Relaxed point defects in Ta6Ni16Ge7 (Fm-3m)

Each is one defect in a periodic cell, named by the atoms that it adds and removes. Nearby atoms may have rearranged, and its site needn't be the most stable one. Unless it was free, the lattice is the bulk crystal's, which may come from another functional.

One interstitial C atom (CGe14Ni32Ta12), relaxed in r2SCAN with the lattice free:
59
Lattice="-5.667 0 5.667 5.667 0 5.667 0 11.3272 0" pbc="T T T"
Ta 0.006 5.693 2.251
Ge 0.006 2.849 2.807
Ge 0.006 8.537 2.807
Ta 0.006 0.029 3.403
Ni -1.907 1.945 3.718
Ni 1.919 1.945 3.718
Ni -1.907 9.441 3.718
Ni 1.919 9.441 3.718
Ni -1.324 4.371 4.301
Ni 1.336 4.371 4.301
Ni -1.324 7.016 4.301
Ni 1.336 7.016 4.301
Ta -2.222 0.029 5.632
C 0.006 0.029 5.632
Ta 2.234 0.029 5.632
Ta 0.006 2.262 5.632
Ge -2.819 2.849 5.632
Ge 2.831 2.849 5.632
Ta -3.375 5.693 5.632
Ge 0.006 5.693 5.632
Ta 3.387 5.693 5.632
Ge -2.819 8.537 5.632
Ge 2.831 8.537 5.632
Ta 0.006 9.124 5.632
Ni -4.335 1.361 6.957
Ni 4.347 1.361 6.957
Ni -1.324 4.371 6.962
Ni 1.336 4.371 6.962
Ni -1.324 7.016 6.962
Ni 1.336 7.016 6.962
Ni -4.335 10.025 6.957
Ni 4.347 10.025 6.957
Ni -1.907 1.945 7.545
Ni 1.919 1.945 7.545
Ni -3.783 3.818 7.51
Ni 3.795 3.818 7.51
Ni -3.783 7.568 7.51
Ni 3.795 7.568 7.51
Ni -1.907 9.441 7.545
Ni 1.919 9.441 7.545
Ta 0.006 0.029 7.86
Ge -2.827 0.029 8.465
Ge 2.84 0.029 8.465
Ge 0.006 2.849 8.456
Ge -2.827 5.693 8.465
Ge 2.84 5.693 8.465
Ge 0.006 8.537 8.456
Ta 0.006 5.693 9.013
Ni -1.872 3.818 9.42
Ni 1.884 3.818 9.42
Ni -1.872 7.568 9.42
Ni 1.884 7.568 9.42
Ni -1.32 1.361 9.973
Ni 1.332 1.361 9.973
Ni -1.32 10.025 9.973
Ni 1.332 10.025 9.973
Ge 0.006 0.029 11.299
Ta 0.006 3.409 11.299
Ta 0.006 7.977 11.299

One Ta vacancy (Ge14Ni32Ta11), relaxed in r2SCAN:
57
Lattice="5.6638 0 5.6638 0 -5.6638 -5.6638 16.9915 16.9915 11.3276" pbc="T T T"
Ni 1.257 -4.296 -4.278
Ni 3.795 -1.866 -1.865
Ni 4.303 -4.341 -1.375
Ni 1.278 -1.38 -1.371
Ge 2.831 -2.741 -0.006
Ta 5.716 -2.332 -0.034
Ni 4.574 -0.014 -0.012
Ni 7.553 -1.872 1.871
Ni 3.771 -1.823 1.867
Ni 7.595 1.886 1.915
Ni 9.454 3.775 1.887
Ta 5.707 0.005 2.286
Ta 11.335 5.658 2.288
Ge 2.91 0.157 2.627
Ge 5.55 2.738 2.734
Ge 5.642 -2.815 2.81
Ge 11.327 2.808 2.847
Ge 8.502 -0.011 2.903
Ge 8.506 5.642 2.85
Ni 9.448 1.857 3.83
Ni 7.541 3.732 3.821
Ni 6.963 1.368 4.305
Ni 12.675 4.336 4.329
Ni 10.016 6.983 4.342
Ni 12.658 7 4.336
Ni 9.989 4.311 4.359
Ge 5.684 0.016 5.653
Ta 11.38 2.28 5.666
Ta 7.943 5.603 5.676
Ge 11.335 5.642 5.673
Ta 14.705 5.661 5.666
Ge 8.514 8.469 5.669
Ge 14.155 8.513 5.653
Ta 11.339 9.052 5.665
Ge 8.581 2.619 5.806
Ni 9.982 4.283 6.983
Ni 12.674 4.323 7.001
Ni 10.016 6.966 7.01
Ni 12.672 6.991 6.982
Ni 15.659 10.01 6.982
Ni 15.115 7.544 7.542
Ni 13.207 9.451 7.542
Ge 17.002 8.494 8.51
Ge 14.166 11.337 8.482
Ta 11.36 5.613 9.009
Ta 17.018 11.335 9.035
Ni 13.234 7.542 9.435
Ni 15.119 9.453 9.444
Ni 18.899 9.526 9.424
Ni 15.105 13.219 9.445
Ni 18.851 13.197 9.479
Ta 19.275 11.353 11.282
Ta 16.989 13.615 11.328
Ni 21.29 12.677 12.628
Ni 18.274 15.644 12.696
Ni 18.873 13.219 13.19
Ni 21.307 15.69 15.647

One Ni vacancy (Ge14Ni31Ta12), relaxed in r2SCAN:
57
Lattice="5.6638 0 5.6638 0 -5.6638 -5.6638 16.9915 16.9915 11.3276" pbc="T T T"
Ge 0.001 -5.663 -5.661
Ni 1.328 -4.336 -4.332
Ni 4.331 -4.32 -1.332
Ni 1.344 -1.333 -1.332
Ge 2.923 -2.741 -0.133
Ta 5.629 -2.215 -0.04
Ta 3.448 -0.035 -0.04
Ge 8.487 2.823 0.028
Ni 7.533 -1.876 1.865
Ni 7.511 1.847 1.929
Ni 3.787 1.869 1.865
Ni 9.45 3.786 1.891
Ta 5.695 0.031 2.328
Ta 11.325 5.661 2.281
Ge 5.665 -2.82 2.808
Ge 2.844 0.001 2.808
Ge 11.328 2.809 2.848
Ge 8.473 5.664 2.848
Ge 8.581 -0.113 2.92
Ge 5.55 2.918 2.92
Ni 9.419 1.91 3.771
Ni 7.574 3.755 3.771
Ni 6.987 1.323 4.337
Ni 12.658 4.34 4.341
Ni 10.016 4.352 4.346
Ni 10.004 6.994 4.341
Ni 12.66 6.996 4.324
Ta 11.328 2.309 5.703
Ge 8.484 2.82 5.67
Ta 7.973 5.664 5.703
Ge 11.338 5.674 5.677
Ta 14.703 5.661 5.671
Ge 14.16 8.497 5.664
Ta 11.325 9.039 5.671
Ni 9.998 4.334 7.012
Ni 12.644 4.324 7.005
Ni 9.988 6.98 7.005
Ni 12.663 6.999 6.996
Ni 15.662 9.998 6.995
Ni 15.112 7.543 7.549
Ni 13.207 9.449 7.549
Ge 17.003 8.488 8.491
Ge 14.152 11.339 8.491
Ta 16.986 11.322 9.037
Ta 11.296 5.633 9.122
Ni 18.873 9.457 9.446
Ni 15.121 13.209 9.446
Ni 18.85 13.186 9.437
Ni 13.215 7.551 9.464
Ni 15.108 9.444 9.451
Ta 19.287 11.355 11.32
Ta 17.019 13.623 11.32
Ni 21.321 12.662 12.644
Ni 18.326 15.657 12.644
Ni 18.894 13.23 13.14
Ni 20.756 15.093 13.23
Ni 21.329 15.665 15.675

One Ge vacancy (Ge13Ni32Ta12), relaxed in r2SCAN:
57
Lattice="5.6638 0 5.6638 0 -5.6638 -5.6638 16.9915 16.9915 11.3276" pbc="T T T"
Ni 1.262 -4.402 -4.387
Ge 0 -2.832 -2.832
Ni 1.891 -3.773 -1.891
Ni 3.767 -1.897 -1.879
Ni 4.387 -4.402 -1.262
Ni 1.262 -1.276 -1.262
Ge 2.832 -2.832 0
Ta 5.657 -2.33 0.007
Ta 3.334 -0.007 0.007
Ni 7.542 -1.897 1.897
Ni 3.767 1.879 1.897
Ni 7.542 1.878 1.9
Ni 9.448 3.784 1.88
Ta 5.657 -0.007 2.33
Ta 11.334 5.67 2.28
Ge 2.832 0 2.832
Ge 8.496 5.664 2.832
Ge 8.471 -0.007 2.856
Ge 5.657 2.807 2.856
Ni 9.427 1.878 3.786
Ni 7.542 3.763 3.786
Ni 9.995 4.331 4.344
Ni 12.661 4.344 4.331
Ni 10.008 6.997 4.331
Ni 12.664 7 4.327
Ni 6.911 1.248 4.416
Ta 11.321 2.28 5.67
Ge 8.471 2.807 5.67
Ta 7.944 5.657 5.67
Ge 11.328 5.664 5.664
Ta 14.711 5.67 5.657
Ge 8.496 8.496 5.664
Ge 14.184 8.52 5.657
Ta 11.334 9.048 5.657
Ni 15.744 10.08 6.911
Ni 9.991 4.327 7
Ni 12.647 4.331 6.997
Ni 9.995 6.984 6.997
Ni 12.661 6.997 6.984
Ni 15.113 7.564 7.542
Ni 13.228 9.45 7.542
Ge 11.328 8.496 8.496
Ge 16.998 8.52 8.471
Ge 14.184 11.334 8.471
Ta 11.321 5.657 9.048
Ta 16.998 11.335 8.998
Ni 13.208 7.544 9.448
Ni 15.113 9.45 9.427
Ni 18.889 9.449 9.431
Ni 15.113 13.225 9.431
Ta 19.322 11.335 11.321
Ta 16.998 13.658 11.321
Ni 21.393 12.604 12.59
Ni 18.268 15.729 12.59
Ni 18.889 13.225 13.206
Ni 20.764 15.1 13.219
Ni 21.393 15.729 15.715
